Relaxed structures: ZnAs2

In ZnAs2, one Zn atom in 16 was replaced by Al, In or Hg. All runs used one cell of 48 atoms, in which the atoms and the lattice relaxed.

ZnAs2 (P43212), relaxed in r2SCAN:
{"group": "P4_32_12", "cell": {"a": 5.379, "c": 19.34}, "sites": [["As", "8b", 0.004, 0.0201, 0.3764], ["As", "8b", 0.1728, 0.3117, 0.8045], ["Zn", "8b", 0.1404, 0.6501, 0.0517]]}

Al substituting for Zn in ZnAs2 (P43212), 1 in 16, relaxed in r2SCAN:
48
Lattice="-5.3912 5.3883 0.0024 -5.392 -5.3892 0.0026 5.3824 0.0001 19.2976" pbc="T T T"
Zn -7.304 0.763 0.989
Zn -1.97 0.806 0.965
As -9.062 -0.956 1.067
As -3.704 -0.942 1.051
As -2.759 -2.748 2.385
As -0.109 0.027 2.386
As -5.459 0.053 2.433
As -2.81 2.616 2.409
Al -4.628 -3.522 3.794
As -6.399 -1.762 3.76
As -1.005 -1.751 3.802
Zn -4.653 1.904 3.853
Zn -7.247 -0.784 5.845
Zn -1.915 -0.722 5.821
As -3.616 -4.399 5.893
As -3.643 1.024 5.89
As -2.669 -2.563 7.245
As -5.424 0.105 7.237
As -0.059 0.103 7.217
As -2.677 2.803 7.273
As -4.463 -1.693 8.599
As -4.474 3.71 8.597
Zn -6.212 1.945 8.658
Zn -0.814 1.942 8.663
Zn 1.922 -0.802 10.649
As -1.703 -4.449 10.703
Zn -3.463 -0.811 10.653
As -1.695 0.931 10.705
As -2.603 -2.668 12.048
As -2.603 2.719 12.035
As -5.3 -0.018 12.084
As 0.094 -0.017 12.093
As -4.39 1.764 13.422
As 0.997 1.769 13.427
Zn -0.766 -1.883 13.485
Zn -0.772 3.51 13.477
As -1.77 -1.001 15.532
Zn -3.512 0.759 15.475
Zn 1.878 0.762 15.476
As -1.773 4.386 15.529
As -2.73 -2.79 16.909
As -5.371 -0.111 16.866
As 0.021 -0.107 16.869
As -2.73 2.595 16.91
As -0.939 -3.704 18.241
As -0.937 1.687 18.248
Zn 0.798 -1.946 18.295
Zn 0.804 3.448 18.302

Al substituting for Zn in ZnAs2 (P43212), 1 in 16, relaxed in PBEsol:
48
Lattice="-5.3674 5.3648 0.0024 -5.3672 -5.3647 0.002 5.3594 0.0007 19.2323" pbc="T T T"
Zn -1.974 0.801 0.945
As -3.697 -0.932 1.037
Zn -7.281 0.758 0.976
As -9.027 -0.949 1.052
As -2.75 -2.74 2.367
As -0.131 0.026 2.37
As -5.45 0.066 2.425
As -2.81 2.592 2.395
Al -4.616 -3.507 3.793
As -6.384 -1.75 3.75
As -1.002 -1.748 3.797
Zn -4.636 1.896 3.846
Zn -7.214 -0.771 5.822
Zn -1.906 -0.708 5.793
As -3.586 -4.378 5.882
As -3.62 1.026 5.866
As -2.64 -2.535 7.226
As -5.408 0.117 7.216
As -0.068 0.111 7.195
As -2.652 2.802 7.253
As -4.445 -1.681 8.58
Zn -6.182 1.947 8.64
Zn -0.807 1.94 8.641
As -4.458 3.697 8.579
Zn -3.438 -0.805 10.613
Zn 1.923 -0.796 10.609
As -1.691 -4.435 10.662
As -1.685 0.922 10.662
As -2.579 -2.642 12.007
As -5.265 -0.027 12.044
As -2.579 2.721 11.995
As 0.104 -0.027 12.052
Zn -0.753 -1.873 13.444
As -4.366 1.764 13.384
As 0.997 1.769 13.388
Zn -0.759 3.495 13.438
Zn -3.494 0.749 15.415
Zn 1.873 0.751 15.416
As -1.766 -0.998 15.471
As -1.771 4.364 15.47
As -2.729 -2.787 16.848
As -5.333 -0.122 16.807
As 0.035 -0.117 16.809
As -2.728 2.574 16.851
As -0.925 -3.69 18.179
Zn 0.795 -1.945 18.235
As -0.924 1.676 18.19
Zn 0.801 3.423 18.244

Al substituting for Zn in ZnAs2 (P43212), 1 in 16, relaxed in HSE06:
48
Lattice="-5.4074 5.4033 0.0059 -5.4138 -5.4097 0.0018 5.3967 0.0106 19.4471" pbc="T T T"
Zn -7.323 0.762 1.005
Zn -1.97 0.809 0.981
As -9.096 -0.97 1.105
As -3.713 -0.964 1.085
As -2.78 -2.76 2.42
As -0.087 0.034 2.414
As -2.825 2.627 2.442
As -5.46 0.036 2.46
Al -4.647 -3.531 3.83
As -6.42 -1.777 3.766
As -1.019 -1.747 3.806
Zn -4.677 1.909 3.908
As -3.641 -4.406 5.945
Zn -7.27 -0.791 5.874
Zn -1.921 -0.724 5.854
As -3.661 1.029 5.961
As -2.693 -2.573 7.285
As -5.441 0.103 7.292
As -0.058 0.109 7.266
As -2.697 2.814 7.323
As -4.475 -1.691 8.64
As -4.485 3.734 8.638
Zn -6.24 1.955 8.726
Zn -0.82 1.956 8.733
Zn -3.478 -0.811 10.723
Zn 1.925 -0.797 10.718
As -1.708 -4.449 10.802
As -1.698 0.947 10.807
As -2.625 -2.681 12.145
As -2.623 2.724 12.132
As -5.326 -0.009 12.172
As 0.087 -0.006 12.181
As -4.405 1.763 13.506
As 1.001 1.771 13.511
Zn -0.776 -1.885 13.593
Zn -0.78 3.526 13.587
Zn -3.528 0.768 15.589
Zn 1.879 0.773 15.591
As -1.77 -1.006 15.675
As -1.771 4.398 15.674
As -2.735 -2.789 17.04
As -5.404 -0.098 17.004
As 0.007 -0.094 17.008
As -2.732 2.612 17.043
As -0.96 -3.718 18.368
As -0.954 1.693 18.378
Zn 0.798 -1.947 18.452
Zn 0.806 3.472 18.459

In substituting for Zn in ZnAs2 (P43212), 1 in 16, relaxed in r2SCAN:
48
Lattice="-5.4053 5.4089 -0.0087 -5.4051 -5.4087 -0.0015 5.4236 -0.0131 19.4029" pbc="T T T"
Zn -7.338 0.774 0.932
Zn -1.999 0.832 0.926
As -9.104 -0.965 0.998
As -3.74 -0.91 1.018
As -2.726 -2.703 2.307
As -0.16 -0.043 2.324
As -5.499 0.098 2.403
As -2.846 2.655 2.375
As -6.524 -1.645 3.744
As -1.003 -1.768 3.793
In -4.666 -3.518 3.886
Zn -4.648 1.907 3.856
Zn -7.243 -0.798 5.928
Zn -1.885 -0.747 5.862
As -3.629 1.013 5.914
As -3.559 -4.449 6.08
As -5.402 0.092 7.285
As -0.029 0.055 7.317
As -2.656 2.782 7.323
As -2.627 -2.563 7.356
As -4.452 -1.705 8.673
Zn -6.186 1.93 8.732
Zn -0.791 1.925 8.728
As -4.446 3.68 8.674
Zn -3.451 -0.819 10.727
Zn 1.96 -0.826 10.732
As -1.675 -4.491 10.778
As -1.682 0.926 10.775
As -2.584 -2.695 12.103
As -2.584 2.715 12.112
As -5.287 -0.027 12.162
As 0.116 -0.028 12.155
Zn -0.75 -1.898 13.543
As -4.385 1.766 13.492
As 1.026 1.76 13.488
Zn -0.745 3.506 13.549
Zn 1.907 0.748 15.538
Zn -3.507 0.753 15.543
As -1.761 -1.015 15.589
As -1.758 4.388 15.595
As -5.373 -0.119 16.93
As 0.035 -0.118 16.922
As -2.713 -2.816 16.964
As -2.717 2.594 16.975
As -0.92 -3.716 18.308
As -0.917 1.68 18.302
Zn 0.824 3.443 18.347
Zn 0.819 -1.95 18.36

In substituting for Zn in ZnAs2 (P43212), 1 in 16, relaxed in PBEsol:
48
Lattice="-5.3814 5.3849 -0.007 -5.3783 -5.3818 -0.0005 5.3934 -0.0134 19.3384" pbc="T T T"
Zn -7.307 0.771 0.921
Zn -1.994 0.834 0.917
As -9.063 -0.949 0.987
As -3.725 -0.896 1.008
As -2.714 -2.694 2.29
As -0.171 -0.037 2.315
As -5.485 0.106 2.401
As -2.845 2.638 2.367
As -6.5 -1.64 3.743
As -0.998 -1.767 3.791
In -4.641 -3.501 3.878
Zn -4.63 1.9 3.857
Zn -1.88 -0.739 5.833
Zn -7.209 -0.794 5.91
As -3.608 1.009 5.89
As -3.534 -4.43 6.059
As -2.611 -2.538 7.335
As -5.39 0.106 7.264
As -0.044 0.069 7.291
As -2.64 2.775 7.307
As -4.443 -1.692 8.656
Zn -6.164 1.93 8.713
Zn -0.79 1.924 8.709
As -4.437 3.669 8.655
As -1.67 -4.477 10.738
Zn -3.434 -0.814 10.689
Zn 1.952 -0.822 10.692
As -1.677 0.914 10.735
As -2.566 -2.671 12.064
As -5.258 -0.037 12.125
As 0.121 -0.039 12.117
As -2.568 2.713 12.073
Zn -0.744 -1.89 13.504
As -4.367 1.766 13.458
As 1.018 1.759 13.452
Zn -0.74 3.489 13.51
As -1.763 -1.009 15.529
Zn -3.492 0.746 15.487
Zn 1.896 0.738 15.479
As -1.76 4.367 15.536
As -2.713 -2.81 16.908
As -5.34 -0.125 16.874
As 0.042 -0.125 16.864
As -2.718 2.575 16.921
As -0.908 1.673 18.247
As -0.911 -3.699 18.253
Zn 0.813 -1.945 18.305
Zn 0.817 3.423 18.29

Hg substituting for Zn in ZnAs2 (P43212), 1 in 16, relaxed in r2SCAN:
48
Lattice="-5.3929 5.399 -0.0135 -5.3895 -5.3957 -0.003 5.4209 -0.0207 19.435" pbc="T T T"
Zn -7.349 0.812 0.936
As -9.123 -0.935 0.995
As -3.723 -0.91 1.022
Zn -1.949 0.824 0.971
As -2.777 -2.693 2.325
As -0.133 -0.006 2.395
As -5.514 0.072 2.399
As -2.829 2.698 2.359
As -1.016 -1.772 3.751
As -6.522 -1.632 3.752
Zn -4.633 1.894 3.834
Hg -4.683 -3.437 3.991
Zn -7.241 -0.78 5.917
Zn -1.851 -0.789 5.851
As -3.601 0.994 5.896
As -3.559 -4.423 6.073
As -5.37 0.093 7.263
As 0 0.055 7.32
As -2.644 2.763 7.315
As -2.623 -2.585 7.382
As -4.437 -1.69 8.68
Zn -6.158 1.913 8.734
Zn -0.785 1.915 8.728
As -4.416 3.668 8.68
Zn -3.431 -0.822 10.736
Zn 1.973 -0.84 10.744
As -1.647 -4.496 10.792
As -1.661 0.919 10.787
As -2.56 -2.7 12.108
As -2.562 2.7 12.129
As -5.257 -0.037 12.182
As 0.131 -0.039 12.169
As 1.042 1.744 13.504
As -4.359 1.755 13.512
Zn -0.738 -1.903 13.558
Zn -0.727 3.486 13.567
As -1.748 -1.029 15.609
Zn -3.488 0.744 15.564
Zn 1.911 0.737 15.559
As -1.742 4.367 15.612
As 0.039 -0.125 16.942
As -2.694 -2.824 16.996
As -5.354 -0.119 16.951
As -2.698 2.58 16.999
As -0.913 -3.72 18.346
As -0.914 1.667 18.326
Zn 0.83 -1.947 18.4
Zn 0.826 3.435 18.381

Hg substituting for Zn in ZnAs2 (P43212), 1 in 16, relaxed in PBEsol:
48
Lattice="-5.3663 5.3723 -0.0127 -5.3639 -5.3699 -0.0031 5.3936 -0.0184 19.3587" pbc="T T T"
Zn -7.316 0.803 0.928
As -9.077 -0.927 0.986
As -3.707 -0.9 1.012
Zn -1.95 0.821 0.958
As -2.768 -2.693 2.315
As -0.143 0.005 2.383
As -5.494 0.083 2.394
As -2.823 2.671 2.352
As -1.01 -1.77 3.745
As -6.485 -1.638 3.747
Zn -4.613 1.884 3.831
Hg -4.657 -3.435 3.966
Zn -1.844 -0.778 5.822
Zn -7.208 -0.773 5.887
As -3.578 0.989 5.868
As -3.538 -4.399 6.041
As -5.358 0.102 7.236
As -0.015 0.064 7.29
As -2.621 2.757 7.289
As -2.6 -2.561 7.352
As -4.424 -1.68 8.653
Zn -6.129 1.91 8.707
Zn -0.78 1.913 8.701
As -4.403 3.652 8.652
As -1.64 -4.479 10.743
Zn -3.411 -0.814 10.688
Zn 1.967 -0.833 10.695
As -1.654 0.911 10.738
As -2.542 -2.673 12.061
As -5.225 -0.047 12.137
As 0.136 -0.049 12.121
As -2.544 2.701 12.083
Zn -0.731 -1.893 13.512
As 1.036 1.743 13.457
As -4.339 1.754 13.467
Zn -0.719 3.469 13.522
As -1.746 -1.022 15.541
Zn -3.47 0.738 15.498
Zn 1.903 0.731 15.491
As -1.739 4.347 15.545
As -2.694 -2.815 16.929
As -5.316 -0.124 16.885
As 0.052 -0.129 16.876
As -2.698 2.562 16.934
As -0.904 -3.699 18.28
Zn 0.823 -1.94 18.335
As -0.903 1.66 18.263
Zn 0.82 3.415 18.315

Hg substituting for Zn in ZnAs2 (P43212), 1 in 16, relaxed in HSE06:
48
Lattice="-5.4111 5.4168 -0.0108 -5.4099 -5.4156 -0.0024 5.4342 -0.0156 19.5854" pbc="T T T"
Zn -7.367 0.812 0.947
As -9.153 -0.95 1.032
Zn -1.959 0.83 0.974
As -3.741 -0.921 1.055
As -2.778 -2.696 2.352
As -0.129 -0.015 2.408
As -5.526 0.055 2.425
As -2.827 2.713 2.392
As -1.023 -1.768 3.767
As -6.525 -1.655 3.773
Zn -4.648 1.898 3.874
Hg -4.681 -3.479 3.993
Zn -7.272 -0.781 5.948
Zn -1.863 -0.788 5.893
As -3.628 1.005 5.97
As -3.593 -4.43 6.12
As -5.39 0.089 7.327
As -2.651 -2.601 7.426
As 0.002 0.056 7.376
As -2.668 2.774 7.369
As -4.45 -1.69 8.726
As -4.431 3.691 8.726
Zn -6.189 1.922 8.807
Zn -0.795 1.925 8.801
Zn -3.45 -0.823 10.812
Zn 1.972 -0.839 10.82
As -1.657 -4.497 10.895
As -1.667 0.934 10.891
As -2.583 -2.713 12.21
As -2.584 2.705 12.228
As -5.288 -0.026 12.272
As 0.12 -0.026 12.26
As 1.044 1.747 13.591
As -4.375 1.755 13.599
Zn -0.747 -1.905 13.671
Zn -0.737 3.505 13.68
Zn 1.913 0.746 15.677
Zn -3.506 0.752 15.683
As -1.749 -1.033 15.754
As -1.743 4.381 15.758
As -2.7 -2.822 17.127
As -5.385 -0.11 17.093
As 0.028 -0.114 17.082
As -2.703 2.599 17.132
As -0.929 -3.734 18.471
As -0.928 1.671 18.456
Zn 0.828 3.453 18.536
Zn 0.829 -1.949 18.553
